Relaxed structures: Fm-3m ThO2(110) on P31c Si3N4(10-10)

2 cells of ThO2(110) on 1 of Si3N4(10-10), with [001] along [0001]; the film is strained by +0.4% and −2.0% in the plane and +1.1% along its normal. The learned potential PET-MAD placed the film on the substrate, for up to three pairs of terminations. DFT then relaxed up to 6 Å on each side of the interface, with the rest of the substrate held and the rest of the film rigid, and the same atoms of each slab alone.

The interface (48 N, 40 O, 36 Si and 20 Th atoms), relaxed in r2SCAN+rVV10:
144
Lattice="5.6136 0 0 0 7.7442 0 0 0 53.76" pbc="T T F"
Si 5.57 0.753 7.456
N 1.598 1.053 7.598
N 2.188 3.832 7.732
N 4.275 1.631 7.928
N 0.08 6.882 7.947
Si 2.639 2.337 8.08
N 2.951 6.314 8.304
Si 1.681 7.311 8.558
Si 2.659 4.718 9.048
Si 4.455 6.425 9.067
Si 4.406 1.581 9.746
N 4.346 4.861 9.743
N 2.893 2.305 9.897
N 0.167 2.429 10.235
N 1.585 7.73 10.228
N 4.462 7.704 10.241
N 1.467 4.974 10.361
Si 5.582 4.106 10.673
Si 1.6 1.611 10.759
Si 1.617 6.413 11.311
Si 4.442 7.4 11.914
N 0.223 6.506 12.333
N 3.018 6.502 12.31
N 5.298 3.872 12.405
N 1.53 1.687 12.48
N 4.337 1.158 12.785
Si 5.612 2.301 13.056
Si 5.612 5.221 13.44
Si 2.806 1.349 13.605
Si 2.806 6.173 13.989
N 1.53 5.03 14.26
N 2.491 0 14.64
N 4.337 5.559 14.565
N 0.218 2.664 14.742
N 3.025 2.628 14.763
Si 1.64 3.558 15.176
Si 4.447 2.557 15.754
Si 2.806 0.222 16.326
Si 4.447 5.501 16.298
N 4.337 1.028 16.571
N 1.644 3.872 16.876
N 4.45 3.872 16.876
N 0.218 6.324 16.897
N 3.025 6.324 16.855
N 1.53 1.028 17.181
Si 5.612 0.222 17.425
Si 1.64 5.501 17.454
Si 1.64 2.557 17.997
Si 4.447 3.558 18.575
N 0.218 2.628 18.989
N 3.025 2.664 19.01
N 5.298 0 19.111
N 1.53 5.559 19.187
N 4.337 5.03 19.492
Si 5.612 6.173 19.762
Si 5.612 1.349 20.146
Si 2.806 5.221 20.312
Si 2.806 2.301 20.696
N 1.53 1.158 20.966
N 4.339 1.691 21.262
N 2.499 3.884 21.369
N 0.223 6.518 21.442
N 3.031 6.503 21.46
Si 1.638 7.415 21.881
Si 4.45 6.451 22.452
Si 4.463 1.656 22.99
Si 2.811 4.139 23.066
N 4.339 4.957 23.335
N 3.044 2.477 23.543
N 4.467 0.022 23.558
N 0.225 2.515 23.578
N 1.619 7.733 23.562
Si 1.642 1.632 24.031
N 1.575 4.94 24.013
Si 0.008 4.163 24.204
Si 1.591 6.502 24.852
Si 4.508 7.358 25.247
N 1.576 1.68 25.771
N 5.233 3.85 25.841
N 0.205 6.519 25.841
N 2.92 6.981 25.854
N 4.462 1.123 26.17
Si 0.068 2.308 26.253
Si 2.805 0.842 26.601
O 0.277 2.476 27.947
Th 5.398 4.724 27.995
O 2.751 1.168 28.195
O 4.026 6.333 28.525
Th 5.397 0.336 28.558
O 1.171 6.322 28.569
O 4.017 4.148 30.139
O 1.221 4.213 30.287
Th 2.605 6.189 30.33
Th 2.583 2.346 30.381
O 1.177 0.469 30.454
O 4.064 0.471 30.456
O 3.972 2.375 32.337
Th 5.418 4.265 32.278
O 1.202 6.19 32.337
O 4.005 6.165 32.314
Th 5.412 0.399 32.384
O 1.209 2.356 32.356
O 1.189 0.399 34.336
O 4.017 0.398 34.334
Th 2.603 2.335 34.334
O 1.189 4.271 34.336
O 4.017 4.27 34.334
Th 2.603 6.207 34.334
Th 5.41 0.399 36.332
O 1.211 2.334 36.332
O 3.996 2.335 36.333
Th 5.41 4.271 36.332
O 1.211 6.206 36.332
O 3.996 6.207 36.333
O 1.189 0.399 38.331
O 4.017 0.398 38.329
Th 2.603 2.335 38.329
O 1.189 4.271 38.331
O 4.017 4.27 38.329
Th 2.603 6.207 38.329
Th 5.41 0.399 40.327
O 1.211 2.334 40.327
O 3.996 2.335 40.328
Th 5.41 4.271 40.327
O 1.211 6.206 40.327
O 3.996 6.207 40.328
O 1.193 0.399 42.317
O 4.018 0.4 42.319
Th 2.605 2.337 42.298
O 1.193 4.271 42.317
O 4.018 4.272 42.319
Th 2.605 6.209 42.298
O 1.229 2.336 44.306
O 3.978 2.336 44.305
O 1.229 6.208 44.306
O 3.978 6.208 44.305
Th 5.414 0.4 44.432
Th 5.414 4.272 44.432
Th 2.608 2.334 46.121
Th 2.608 6.206 46.121
O 1.273 0.398 46.233
O 3.935 0.399 46.234
O 1.273 4.27 46.233
O 3.935 4.271 46.234

The strained slab of Fm-3m ThO2(110) alone (40 O and 20 Th atoms), relaxed in r2SCAN+rVV10:
60
Lattice="5.6136 0 0 0 7.7442 0 0 0 32" pbc="T T F"
O 0.928 2.377 7.082
O 3.884 2.377 7.082
O 0.929 6.249 7.082
O 3.883 6.249 7.082
Th 5.213 0.44 7.189
Th 5.213 4.313 7.189
Th 2.406 2.377 8.934
Th 2.406 6.249 8.934
O 0.981 0.441 9.02
O 3.83 0.441 9.02
O 0.981 4.313 9.02
O 3.83 4.312 9.02
Th 5.212 0.441 11.044
O 1.01 2.377 11.01
O 3.801 2.376 11.01
Th 5.212 4.313 11.044
O 1.01 6.249 11.01
O 3.801 6.249 11.01
O 0.991 0.441 13.005
O 3.819 0.44 13.004
Th 2.405 2.377 13.004
O 0.991 4.313 13.005
O 3.819 4.312 13.004
Th 2.405 6.249 13.004
Th 5.212 0.441 15.001
O 1.012 2.376 15.001
O 3.798 2.377 15.003
Th 5.212 4.313 15.001
O 1.012 6.248 15.001
O 3.798 6.249 15.003
O 0.991 0.441 17
O 3.819 0.44 16.998
Th 2.405 2.377 16.998
O 0.991 4.313 17
O 3.819 4.312 16.998
Th 2.405 6.249 16.998
Th 5.212 0.441 18.996
O 1.012 2.376 18.996
O 3.798 2.377 18.997
Th 5.212 4.313 18.996
O 1.012 6.248 18.996
O 3.798 6.249 18.997
O 0.995 0.441 20.986
O 3.82 0.441 20.988
Th 2.407 2.378 20.967
O 0.995 4.313 20.986
O 3.82 4.314 20.988
Th 2.407 6.251 20.967
O 1.031 2.378 22.975
O 3.779 2.378 22.974
O 1.031 6.25 22.975
O 3.779 6.25 22.974
Th 5.216 0.442 23.101
Th 5.216 4.314 23.101
Th 2.41 2.376 24.791
Th 2.41 6.248 24.791
O 1.075 0.44 24.902
O 3.737 0.441 24.903
O 1.075 4.312 24.902
O 3.737 4.313 24.903

The interface (48 N, 40 O, 36 Si and 20 Th atoms), relaxed in r2SCAN+rVV10:
144
Lattice="5.6136 0 0 0 7.7442 0 0 0 53.76" pbc="T T F"
N 0.843 6.242 7.227
N 1.518 1.291 7.411
N 2.784 3.973 7.808
Si 0.678 0.008 7.918
Si 1.839 5.329 8.11
Si 1.753 2.566 8.42
Si 4.159 3.574 9.078
N 0.137 2.799 9.315
N 5.445 0 9.461
N 3.015 2.407 9.617
N 1.544 5.553 9.784
N 4.273 5.07 9.982
Si 5.596 6.179 10.238
Si 5.58 1.431 10.506
Si 2.796 5.232 10.901
Si 2.785 2.238 11.267
N 1.443 1.181 11.479
N 4.348 1.651 11.767
N 2.494 3.848 11.871
N 0.181 6.541 11.925
N 2.994 6.516 12.02
Si 1.587 7.454 12.382
Si 4.447 6.429 12.967
Si 4.447 1.629 13.511
Si 2.806 4.094 13.539
N 4.337 4.9 13.784
N 1.644 0 14.089
N 4.45 0 14.089
N 0.218 2.452 14.11
N 3.025 2.452 14.068
N 1.53 4.9 14.394
Si 5.612 4.094 14.638
Si 1.64 1.629 14.667
Si 1.64 6.429 15.21
Si 4.447 7.431 15.788
N 0.218 6.5 16.201
N 3.025 6.536 16.223
N 5.298 3.872 16.324
N 1.53 1.687 16.4
N 4.337 1.158 16.705
Si 5.612 2.301 16.975
Si 5.612 5.221 17.359
Si 2.806 1.349 17.525
Si 2.806 6.173 17.909
N 1.53 5.03 18.179
N 4.337 5.559 18.484
N 2.491 0 18.56
N 3.025 2.628 18.683
N 0.218 2.664 18.662
Si 1.64 3.558 19.096
Si 4.447 2.557 19.674
Si 2.806 0.222 20.246
Si 4.447 5.501 20.217
N 4.337 1.028 20.49
N 1.644 3.872 20.795
N 4.45 3.872 20.795
N 0.218 6.324 20.816
N 3.025 6.324 20.774
N 1.53 1.028 21.101
Si 5.612 0.222 21.345
Si 1.64 5.501 21.373
Si 1.628 2.559 21.922
Si 4.446 3.564 22.485
N 0.192 2.613 22.892
N 3.003 2.726 22.942
N 5.279 7.738 23.016
N 1.519 5.524 23.127
N 4.334 5.013 23.412
Si 5.586 6.164 23.671
Si 5.553 1.352 24.063
Si 2.806 5.112 24.263
Si 2.844 2.357 24.635
N 1.562 1.206 24.752
N 4.308 1.662 25.2
N 3.093 6.501 25.262
N 0.244 6.672 25.334
Si 1.733 7.419 25.34
N 2.544 3.843 25.413
Si 4.454 6.385 26.402
N 4.745 4.835 26.912
Si 4.433 1.438 26.966
Si 3.267 4.074 27.073
O 0.425 1.592 27.282
N 4.122 7.602 27.524
N 3.521 2.57 27.853
O 2.245 5.008 27.997
Th 0.562 3.57 28.692
Th 0.762 7.467 28.869
O 5.546 5.562 29.49
O 1.171 1.662 29.77
Th 3.351 1.724 30.71
O 4.816 3.473 30.714
O 2.102 3.799 30.723
Th 3.588 5.531 30.735
O 2.157 7.3 30.691
O 4.865 7.677 30.678
O 2.085 1.692 32.667
O 4.858 1.695 32.744
Th 0.679 3.632 32.67
O 4.882 5.576 32.658
Th 0.661 7.52 32.695
O 2.086 5.58 32.756
Th 3.476 1.703 34.685
O 2.062 3.639 34.687
O 4.89 3.638 34.685
Th 3.476 5.575 34.685
O 2.062 7.511 34.687
O 4.89 7.51 34.685
O 2.083 1.702 36.683
O 4.868 1.703 36.685
Th 0.669 3.639 36.683
O 2.083 5.574 36.683
O 4.868 5.575 36.685
Th 0.669 7.511 36.683
Th 3.476 1.703 38.68
O 2.062 3.639 38.682
O 4.89 3.638 38.68
Th 3.476 5.575 38.68
O 2.062 7.511 38.682
O 4.89 7.51 38.68
O 2.083 1.702 40.678
O 4.868 1.703 40.679
Th 0.669 3.639 40.678
O 2.083 5.574 40.678
O 4.868 5.575 40.679
Th 0.669 7.511 40.678
Th 3.478 1.705 42.649
Th 3.478 5.577 42.649
O 2.065 3.639 42.668
O 4.89 3.64 42.67
O 2.065 7.511 42.668
O 4.89 7.512 42.67
O 2.102 1.704 44.657
O 4.85 1.704 44.656
O 2.102 5.576 44.657
O 4.85 5.576 44.656
Th 0.673 3.64 44.783
Th 0.673 7.512 44.783
Th 3.48 1.702 46.472
Th 3.48 5.574 46.472
O 2.146 3.638 46.584
O 4.808 3.639 46.585
O 2.146 7.511 46.584
O 4.808 7.511 46.585
